Relaxed surfaces of BaMg2GaSi (I4mm)

Miller indices refer to the conventional cell with roughly a = 4.6 Å, c = 11.6 Å. A slab's termination, or an adsorbate's site, needn't be the most stable one. Unless it was free, the lattice is the bulk crystal's, which may come from another functional.

A (001) slab (4 Ba, 4 Ga, 8 Mg and 4 Si atoms), relaxed in RPBE with the first 13 atoms held:
20
Lattice="4.6953 0 0 0 9.3907 0 0 0 27.5511" pbc="T T F"
Ba 0 0 6.794
Si 2.348 2.194 8.047
Si 2.348 7.197 8.047
Mg 2.348 4.695 9.153
Mg 0 2.425 9.438
Mg 0 6.966 9.438
Mg 2.348 0 9.601
Ga 0 0 11.212
Ga 0 4.695 11.212
Ba 2.348 2.348 12.526
Ba 2.348 7.043 12.526
Si 0 0 13.789
Si 0 4.695 13.789
Mg 2.348 0 15.337
Mg 0 2.399 15.415
Mg 0 6.992 15.415
Mg 2.348 4.695 15.466
Ga 2.348 2.243 17.164
Ga 2.348 7.148 17.164
Ba 0 0 18.416

A (001) slab with CO added as an adsorbate (8 Ba, 1 C, 8 Ga, 16 Mg, 1 O and 8 Si atoms), relaxed in RPBE with the first 26 atoms held:
42
Lattice="9.3907 0 0 0 9.3907 0 0 0 27.5511" pbc="T T F"
Ba 0 0 6.608
Ba 4.695 0 6.608
Ga 2.348 2.269 7.87
Ga 7.043 2.269 7.87
Ga 2.348 7.122 7.87
Ga 7.043 7.122 7.87
Mg 2.348 0 9.65
Mg 7.043 0 9.65
Mg 0 2.348 9.65
Mg 4.695 2.348 9.65
Mg 2.348 4.695 9.65
Mg 7.043 4.695 9.65
Mg 0 7.043 9.65
Mg 4.695 7.043 9.65
Si 0 0 11.262
Si 4.695 0 11.262
Si 0 4.695 11.262
Si 4.695 4.695 11.262
Ba 2.348 2.348 12.526
Ba 7.043 2.348 12.526
Ba 2.348 7.043 12.526
Ba 7.043 7.043 12.526
Ga 0 0 13.839
Ga 4.695 0 13.839
Ga 0 4.695 13.839
Ga 4.695 4.695 13.839
Mg 2.348 9.272 15.427
Mg 4.871 2.39 15.513
Mg 9.215 2.39 15.512
Mg 7.043 9.364 15.485
Mg 2.348 4.87 15.633
Mg 4.717 6.976 15.607
Mg 9.369 6.976 15.607
Mg 7.043 4.693 15.895
Si 2.348 2.307 16.836
Si 2.348 7.169 17.038
Si 7.043 7.168 17.034
Si 7.043 2.179 17.087
Ba 4.71 9.308 18.342
Ba 9.378 9.309 18.342
C 2.349 1.801 18.509
O 2.348 1.306 19.637

A (001) slab with CO added as an adsorbate (8 Ba, 1 C, 8 Ga, 16 Mg, 1 O and 8 Si atoms), relaxed in RPBE with the first 26 atoms held:
42
Lattice="9.3907 0 0 0 9.3907 0 0 0 27.5511" pbc="T T F"
Ba 0 0 6.794
Ba 4.695 0 6.794
Si 2.348 2.194 8.047
Si 7.043 2.194 8.047
Si 2.348 7.197 8.047
Si 7.043 7.197 8.047
Mg 2.348 4.695 9.153
Mg 7.043 4.695 9.153
Mg 0 2.425 9.438
Mg 4.695 2.425 9.438
Mg 0 6.966 9.438
Mg 4.695 6.966 9.438
Mg 2.348 0 9.601
Mg 7.043 0 9.601
Ga 0 0 11.212
Ga 4.695 0 11.212
Ga 0 4.695 11.212
Ga 4.695 4.695 11.212
Ba 2.348 2.348 12.526
Ba 7.043 2.348 12.526
Ba 2.348 7.043 12.526
Ba 7.043 7.043 12.526
Si 0 0 13.789
Si 4.695 0 13.789
Si 0 4.695 13.789
Si 4.695 4.695 13.789
Mg 2.348 0.036 15.335
Mg 7.043 0.054 15.344
Mg 0.029 2.398 15.432
Mg 4.667 2.398 15.432
Mg 7.043 4.575 15.422
Mg 0.106 6.989 15.403
Mg 4.589 6.989 15.403
Mg 2.348 4.666 15.468
Ga 7.043 6.992 16.805
Ga 7.043 2.267 17.094
Ga 2.348 7.175 17.098
Ga 2.348 2.243 17.177
Ba 4.726 9.329 18.409
Ba 9.36 9.329 18.409
C 7.043 7.55 18.609
O 7.043 8.145 19.696
